Relaxed structures: Pm-3m LaPd3(110) on I-42d CuInSe2(110)

2 cells of LaPd3(110) on 1 of CuInSe2(110), with [1-1-1] along [1-11]; the film is strained by −1.9% and −2.2% in the plane and +2.4% along its normal. The learned potential PET-MAD placed the film on the substrate, for up to three pairs of terminations. DFT then relaxed up to 6 Å on each side of the interface, with the rest of the substrate held and the rest of the film rigid, and the same atoms of each slab alone.

The interface (11 Cu, 11 In, 8 La, 24 Pd and 22 Se atoms), relaxed in r2SCAN+rVV10:
76
Lattice="7.1032 0 0 -2.3901 6.689 0 0 0 48" pbc="T T F"
Se 2.552 0.927 7.275
Se 4.715 4.078 7.442
In -1.908 6.515 8.146
Cu 2.667 3.074 8.163
Cu 3.309 0.126 9.384
Se 1.193 4.343 9.487
In 5.916 3.265 9.589
Se 5.732 0.689 9.719
Se 2.285 0.762 11.488
In 2.359 3.377 11.611
Cu 4.705 6.684 11.595
Se 4.801 4.273 11.745
Se 5.988 0.937 13.536
In 3.552 0 13.659
Cu -1.195 3.345 13.659
Se 1.099 4.08 13.783
Se 4.65 4.08 15.581
In 0 0 15.705
Cu 2.357 3.345 15.705
Se 2.436 0.937 15.829
Se 1.241 4.282 17.627
Cu 3.552 0 17.751
In -1.195 3.345 17.751
Se 5.845 0.735 17.874
Se 2.294 0.735 19.673
Cu 0 0 19.796
In 2.357 3.345 19.796
Se 4.793 4.282 19.92
Se 5.988 0.937 21.719
In 3.552 0 21.842
Cu -1.195 3.345 21.842
Se 1.099 4.08 21.966
Se 4.662 4.101 23.746
Cu 2.429 3.275 23.787
In 0.001 0.023 23.92
Se 2.459 0.916 24.042
Se 1.242 4.335 25.572
In -1.153 3.39 25.911
Se 5.83 0.778 26.124
Cu 1.134 6.687 26.083
Se 2.414 0.859 28.005
In 1.848 3.729 28.026
Se 4.755 4.345 28.024
Cu -0.005 0.3 28.093
Pd -0.432 2.845 29.207
Pd 2.04 6.216 29.197
La 3.94 2.299 30.34
La -0.738 5.656 30.367
Pd 6.411 0.602 30.676
Pd 1.632 3.936 30.691
Pd 1.634 6.468 32.049
Pd 1.677 1.438 32.091
Pd -0.746 3.117 32.06
Pd 4.013 4.764 32.07
Pd 4.023 2.271 33.52
Pd -0.721 5.612 33.516
La 6.399 0.595 33.586
La 1.647 3.947 33.615
Pd 1.666 1.429 35.071
Pd -0.707 3.101 35.071
Pd 4.023 4.773 35.071
Pd 1.649 6.446 35.071
La 4.032 2.262 36.548
La -0.714 5.606 36.548
Pd 6.399 0.598 36.63
Pd 1.653 3.943 36.63
Pd 1.631 1.454 38.054
Pd -0.653 3.063 38.105
Pd 3.987 4.799 38.054
Pd 1.703 6.407 38.105
Pd 4.092 2.218 39.401
Pd -0.654 5.563 39.401
La 6.392 0.601 39.808
La 1.645 3.946 39.808
Pd 2.041 1.158 40.739
Pd 4.397 4.503 40.739

The slab of I-42d CuInSe2(110) alone (11 Cu, 11 In and 22 Se atoms), relaxed in r2SCAN+rVV10:
44
Lattice="7.1032 0 0 -2.3901 6.689 0 0 0 34.56" pbc="T T F"
Se 2.552 0.927 6.804
Se 4.715 4.078 6.971
Cu 2.667 3.074 7.692
In -1.908 6.515 7.675
Cu 3.309 0.126 8.913
Se 1.193 4.343 9.016
In 5.916 3.265 9.117
Se 5.732 0.689 9.248
Se 2.285 0.762 11.016
In 2.359 3.377 11.14
Cu 4.705 6.684 11.123
Se 4.801 4.273 11.274
Se 5.988 0.937 13.064
In 3.552 0 13.188
Cu -1.195 3.345 13.188
Se 1.099 4.08 13.312
Se 4.65 4.08 15.11
In 0 0 15.234
Cu 2.357 3.345 15.234
Se 2.436 0.937 15.357
Se 1.241 4.282 17.156
Cu 3.552 0 17.279
In -1.195 3.345 17.279
Se 5.845 0.735 17.403
Se 2.294 0.735 19.201
Cu 0 0 19.325
In 2.357 3.345 19.325
Se 4.793 4.282 19.448
Se 5.988 0.937 21.247
In 3.552 0 21.371
Cu -1.195 3.345 21.371
Se 1.099 4.08 21.494
Se 4.661 4.074 23.285
Cu 2.356 3.362 23.44
In 4.689 6.679 23.417
Se 2.413 0.942 23.547
Se 1.247 4.412 25.311
In -1.125 3.375 25.447
Se 5.775 0.766 25.543
Cu 3.362 0.192 25.663
In 2.669 2.948 26.89
Cu -2.047 6.479 26.876
Se 4.8 4.227 27.591
Se 2.321 0.627 27.752

The strained slab of Pm-3m LaPd3(110) alone (8 La and 24 Pd atoms), relaxed in r2SCAN+rVV10:
32
Lattice="7.1032 0 0 -2.3901 6.689 0 0 0 25.6" pbc="T T F"
Pd -0.423 2.906 7.161
Pd 1.941 6.251 7.164
La 3.974 2.312 8.085
La -0.772 5.657 8.087
Pd 6.444 0.576 8.457
Pd 1.691 3.919 8.455
Pd 1.692 1.42 9.755
Pd -0.75 3.139 9.822
Pd 4.045 4.764 9.752
Pd 1.607 6.483 9.824
Pd 4.008 2.29 11.234
Pd -0.739 5.633 11.234
La 6.387 0.613 11.326
La 1.64 3.957 11.325
Pd 1.649 1.449 12.799
Pd -0.725 3.122 12.799
Pd 4.005 4.794 12.799
Pd 1.632 6.466 12.799
La 4.015 2.283 14.276
La -0.732 5.627 14.276
Pd 6.382 0.619 14.358
Pd 1.635 3.963 14.358
Pd 1.613 1.475 15.782
Pd -0.671 3.083 15.833
Pd 3.97 4.819 15.782
Pd 1.686 6.428 15.833
Pd 4.075 2.239 17.128
Pd -0.672 5.583 17.128
La 6.375 0.622 17.536
La 1.628 3.966 17.536
Pd 2.023 1.179 18.467
Pd 4.38 4.523 18.467

The interface (11 Cu, 11 In, 8 La, 24 Pd and 22 Se atoms), relaxed in r2SCAN+rVV10:
76
Lattice="7.1032 0 0 -2.3901 6.689 0 0 0 46.08" pbc="T T F"
Se 2.552 0.927 6.585
Se 4.715 4.078 6.752
Cu 2.667 3.074 7.474
In -1.908 6.515 7.457
Cu 3.309 0.126 8.694
Se 1.193 4.343 8.798
In 5.916 3.265 8.899
Se 5.732 0.689 9.03
Se 2.285 0.762 10.798
In 2.359 3.377 10.921
Cu 4.705 6.684 10.905
Se 4.801 4.273 11.056
Se 5.988 0.937 12.846
In 3.552 0 12.97
Cu -1.195 3.345 12.97
Se 1.099 4.08 13.093
Se 4.65 4.08 14.892
In 0 0 15.015
Cu 2.357 3.345 15.015
Se 2.436 0.937 15.139
Se 1.241 4.282 16.938
Cu 3.552 0 17.061
In -1.195 3.345 17.061
Se 5.845 0.735 17.185
Se 2.294 0.735 18.983
Cu 0 0 19.107
In 2.357 3.345 19.107
Se 4.793 4.282 19.23
Se 5.988 0.937 21.029
In 3.552 0 21.152
Cu -1.195 3.345 21.152
Se 1.099 4.08 21.276
Se 4.654 4.078 23.042
Cu 2.391 3.33 23.154
In 4.69 6.684 23.223
Se 2.416 0.951 23.297
In -1.085 3.326 25.135
Se 1.304 4.29 25.074
Cu 1.205 6.68 25.143
Se 5.881 0.707 25.439
Se 2.354 0.79 27.109
Cu -2.083 6.344 27.066
Se 4.573 3.981 27.237
In 1.414 4.21 27.734
Pd 3.751 0.02 28.986
Pd 1.231 1.805 29.047
Pd -0.888 3.36 29
Pd 3.563 5.31 29.11
La 3.728 2.595 30.293
La -1.009 5.896 30.344
Pd 6.079 0.954 30.516
Pd 1.35 4.232 30.523
Pd 3.732 0.071 31.937
Pd 1.375 1.732 31.951
Pd -1.03 3.424 31.966
Pd 3.726 5.071 31.965
La 6.099 0.901 33.439
Pd 3.725 2.567 33.423
Pd -1.014 5.921 33.435
La 1.355 4.243 33.466
Pd 3.742 0.059 34.957
Pd 1.359 1.739 34.95
Pd -1.004 3.403 34.957
Pd 3.716 5.083 34.95
La 3.724 2.571 36.425
La -1.023 5.915 36.425
Pd 6.1 0.901 36.535
Pd 1.354 4.246 36.535
Pd 3.771 0.039 38.038
Pd 1.324 1.762 38.036
Pd -0.976 3.383 38.038
Pd 3.681 5.107 38.036
Pd 3.724 2.572 39.285
Pd -1.022 5.917 39.285
La 6.097 0.901 39.525
La 1.351 4.245 39.525

The strained slab of Pm-3m LaPd3(110) alone (8 La and 24 Pd atoms), relaxed in r2SCAN+rVV10:
32
Lattice="7.1032 0 0 -2.3901 6.689 0 0 0 24" pbc="T T F"
Pd 1.3 1.761 6.811
Pd -0.925 3.329 6.811
Pd 3.657 5.105 6.811
Pd 1.431 6.674 6.811
La 3.739 2.544 7.968
La -1.008 5.889 7.968
Pd 6.112 0.873 8.154
Pd 1.366 4.217 8.154
Pd 3.734 0.046 9.629
Pd 1.389 1.698 9.628
Pd -1.013 3.39 9.629
Pd 3.746 5.042 9.628
La 6.113 0.872 11.088
Pd 3.741 2.544 11.089
La 1.367 4.217 11.088
Pd -1.006 5.888 11.089
Pd 3.756 0.031 12.605
Pd 1.373 1.711 12.599
Pd -0.991 3.375 12.605
Pd 3.729 5.055 12.599
La 3.737 2.543 14.073
La -1.009 5.887 14.073
Pd 6.114 0.873 14.184
Pd 1.367 4.218 14.184
Pd 3.785 0.011 15.686
Pd 1.338 1.734 15.685
Pd -0.962 3.355 15.686
Pd 3.695 5.079 15.685
Pd 3.738 2.544 16.933
Pd -1.009 5.889 16.933
La 6.111 0.873 17.174
La 1.364 4.217 17.174

The interface (11 Cu, 11 In, 8 La, 24 Pd and 22 Se atoms), relaxed in r2SCAN+rVV10:
76
Lattice="7.1032 0 0 -2.3901 6.689 0 0 0 48" pbc="T T F"
Se 2.552 0.927 7.297
Se 4.715 4.078 7.464
Cu 2.667 3.074 8.185
In -1.908 6.515 8.168
Cu 3.309 0.126 9.406
Se 1.193 4.343 9.509
In 5.916 3.265 9.611
Se 5.732 0.689 9.741
Se 2.285 0.762 11.51
In 2.359 3.377 11.633
Cu 4.705 6.684 11.617
Se 4.801 4.273 11.767
Se 5.988 0.937 13.558
In 3.552 0 13.681
Cu -1.195 3.345 13.681
Se 1.099 4.08 13.805
Se 4.65 4.08 15.603
In 0 0 15.727
Cu 2.357 3.345 15.727
Se 2.436 0.937 15.85
Se 1.241 4.282 17.649
Cu 3.552 0 17.773
In -1.195 3.345 17.773
Se 5.845 0.735 17.896
Se 2.294 0.735 19.695
Cu 0 0 19.818
In 2.357 3.345 19.818
Se 4.793 4.282 19.942
Se 5.988 0.937 21.74
In 3.552 0 21.864
Cu -1.195 3.345 21.864
Se 1.099 4.08 21.987
Se 4.631 4.106 23.747
Cu 2.384 3.287 23.847
In -0.007 0.026 23.935
Se 2.453 0.913 24.048
Se 1.242 4.271 25.699
In -1.203 3.412 25.906
Cu 1.156 6.656 25.996
Se 5.842 0.785 26.134
Cu 0.274 0.024 27.79
Se 2.508 0.78 27.986
Se 4.736 4.325 28.049
In 1.767 3.43 28.13
La 4.312 2.134 30.241
La -0.403 5.476 30.268
Pd 6.685 0.484 30.528
Pd 2.068 4.004 30.62
Pd 2.004 1.357 31.928
Pd -0.391 3.01 31.909
Pd 4.388 4.66 31.973
Pd 1.944 6.411 31.969
Pd 4.36 2.194 33.392
Pd -0.379 5.528 33.399
La 6.737 0.509 33.487
La 1.981 3.856 33.54
Pd 2.012 1.331 34.952
Pd -0.398 3.028 34.953
Pd 4.372 4.689 34.964
Pd 1.972 6.383 34.964
Pd 6.736 0.516 36.457
La 4.361 2.184 36.505
Pd 1.989 3.86 36.457
La -0.385 5.529 36.505
Pd 1.966 1.372 37.924
Pd -0.345 3.001 37.921
Pd 4.323 4.717 37.924
Pd 2.011 6.346 37.921
Pd 4.361 2.189 39.421
Pd -0.385 5.533 39.421
La 6.731 0.511 39.629
La 1.984 3.856 39.629
Pd 2.067 1.3 40.744
Pd -0.452 3.074 40.74
Pd 4.424 4.644 40.744
Pd 1.904 6.419 40.74

The strained slab of Pm-3m LaPd3(110) alone (8 La and 24 Pd atoms), relaxed in r2SCAN+rVV10:
32
Lattice="7.1032 0 0 -2.3901 6.689 0 0 0 24" pbc="T T F"
La 4.358 2.189 6.871
La -0.388 5.534 6.87
Pd 6.73 0.516 7.044
Pd 1.984 3.861 7.045
Pd 2.01 1.34 8.305
Pd -0.397 3.036 8.305
Pd 4.366 4.685 8.306
Pd 1.959 6.38 8.306
Pd 4.358 2.188 9.824
Pd -0.388 5.532 9.824
La 6.732 0.515 9.934
La 1.984 3.86 9.934
Pd 2.004 1.345 11.379
Pd -0.39 3.031 11.379
Pd 4.36 4.689 11.379
Pd 1.967 6.375 11.379
Pd 6.733 0.518 12.884
La 4.358 2.186 12.933
Pd 1.986 3.862 12.884
La -0.388 5.531 12.933
Pd -0.348 3.003 14.348
Pd 2.008 6.348 14.348
Pd 1.963 1.374 14.351
Pd 4.32 4.719 14.351
Pd 4.359 2.191 15.848
Pd -0.388 5.535 15.848
La 6.728 0.513 16.056
La 1.981 3.858 16.056
Pd 2.064 1.302 17.171
Pd -0.455 3.076 17.168
Pd 4.421 4.646 17.171
Pd 1.901 6.421 17.168
